Relaxed surfaces of NaInPb2 (P4/mmm)

Miller indices refer to the conventional cell with roughly a = 4.9 Å, c = 4.6 Å. A slab's termination, or an adsorbate's site, needn't be the most stable one. Unless it was free, the lattice is the bulk crystal's, which may come from another functional.

A (111) slab (6 In, 6 Na and 12 Pb atoms), relaxed in r2SCAN:
24
Lattice="6.7491 0 0 3.1765 5.9549 0 0 0 28.7094" pbc="T T F"
Na 6.824 4.094 7.14
In 1.901 1.14 7.545
Pb 5.284 1.093 7.463
Pb 3.451 4.148 7.463
In 8.609 5.165 10.091
Pb 6.97 2.206 10.153
Pb 5.227 5.112 10.153
Na 3.615 2.169 10.285
Na 0.388 0.233 12.886
Pb 3.764 0.214 13.01
Pb 1.96 3.22 13.01
In 5.366 3.219 12.997
In 2.175 1.305 15.712
Pb 5.581 1.305 15.699
Pb 3.778 4.311 15.699
Na 7.153 4.292 15.823
Na 3.926 2.356 18.424
Pb 7.32 2.318 18.556
In 8.858 5.315 18.618
Pb 5.491 5.368 18.556
Pb 4.09 0.376 21.247
Pb 2.257 3.432 21.247
In 5.641 3.384 21.164
Na 0.717 0.43 21.569

A (100) slab (3 In, 3 Na and 6 Pb atoms), relaxed in r2SCAN with the first 4 atoms held:
12
Lattice="4.6301 0 0 0 4.9104 0 0 0 27.096" pbc="T T F"
Na 0 0 12.32
Pb 2.315 2.455 12.32
Pb 2.315 0 14.776
In 0 2.455 14.776
Na 0 0 7.208
Pb 2.315 2.455 7.596
Pb 2.315 0 9.752
In 0 2.455 9.793
Na 0 0 17.205
Pb 2.315 2.455 17.375
In 0 2.455 19.67
Pb 2.315 0 19.784

A (221) slab (7 In, 7 Na and 14 Pb atoms), relaxed in r2SCAN with the first 10 atoms held:
28
Lattice="6.9444 0 0 3.4722 9.8898 0 0 0 26.1991" pbc="T T F"
Na 3.472 7.452 11.474
In 6.944 7.452 11.474
Pb 1.736 4.675 12.287
Pb 5.208 4.675 12.287
In 3.472 1.897 13.1
Na 6.944 1.897 13.1
Pb 5.208 9.01 13.912
Pb 8.68 9.01 13.912
In 3.472 6.233 14.725
Na 6.944 6.233 14.725
Pb 6.231 1.306 7.72
Na 6.908 8.808 8.079
In 3.422 8.33 8.249
Pb 5.309 5.916 9.138
Pb 8.569 5.902 9.189
Na 3.443 3.034 9.516
In 6.919 3.226 9.954
Pb 1.346 0.418 10.32
Pb 5.085 0.333 10.629
Pb 5.085 3.462 15.57
Pb 1.346 3.377 15.879
In 6.919 0.569 16.245
Na 3.443 0.761 16.683
Pb 5.096 7.782 17.01
Pb 8.781 7.769 17.061
In 6.894 5.354 17.95
Na 3.436 4.877 18.12
Pb 6.231 2.489 18.479

A (211) slab (14 In, 14 Na and 28 Pb atoms), relaxed in r2SCAN:
56
Lattice="6.7491 0 0 0.7924 16.674 0 0 0 28.7091" pbc="T T F"
Na 3.69 2.774 7.446
Pb 0.335 2.367 7.58
In 2.663 16.517 8.527
Pb 6.038 16.585 8.475
In 2.287 8.232 8.578
Pb 5.74 8.414 8.574
Na 0.481 5.401 9.1
Na 0.722 13.67 9.162
Pb 3.891 5.571 9.48
Pb 4.061 13.675 9.658
In 5.451 2.639 10.327
Pb 2.303 10.903 10.262
Pb 2.039 2.669 10.404
In 5.782 10.94 10.377
Pb 0.595 8.118 11.429
Pb 1.001 16.544 11.35
Na 4.391 16.538 11.436
Na 3.999 8.193 11.483
Pb 5.596 5.319 12.321
In 2.212 5.373 12.295
In 2.522 13.711 12.382
Pb 6.042 13.769 12.381
Pb 4.108 11.012 13.126
Pb 3.766 2.542 13.388
Na 0.404 2.581 13.383
Na 0.757 10.875 13.387
Pb 2.381 8.082 14.355
In 5.755 8.082 14.355
Pb 2.777 16.419 14.355
In 6.151 16.419 14.355
Na 4.005 5.289 15.322
Pb 0.995 13.622 15.321
Na 4.357 13.583 15.326
Pb 0.653 5.152 15.583
Pb 5.469 2.395 16.328
In 2.239 2.454 16.327
In 2.549 10.791 16.414
Pb 5.914 10.846 16.388
Na 0.762 7.972 17.226
Pb 4.167 8.047 17.281
Na 1.162 16.301 17.273
Pb 4.553 16.295 17.359
In 5.728 5.225 18.332
Pb 2.723 13.495 18.305
Pb 2.459 5.262 18.447
In 6.059 13.526 18.382
Pb 0.7 2.49 19.052
Pb 0.871 10.593 19.229
Na 4.039 2.494 19.547
Na 4.28 10.763 19.609
Pb 5.77 7.751 20.135
In 2.474 7.933 20.131
In 2.89 16.322 20.182
Pb 6.265 16.254 20.234
Pb 4.426 13.798 21.129
Na 1.072 13.39 21.263
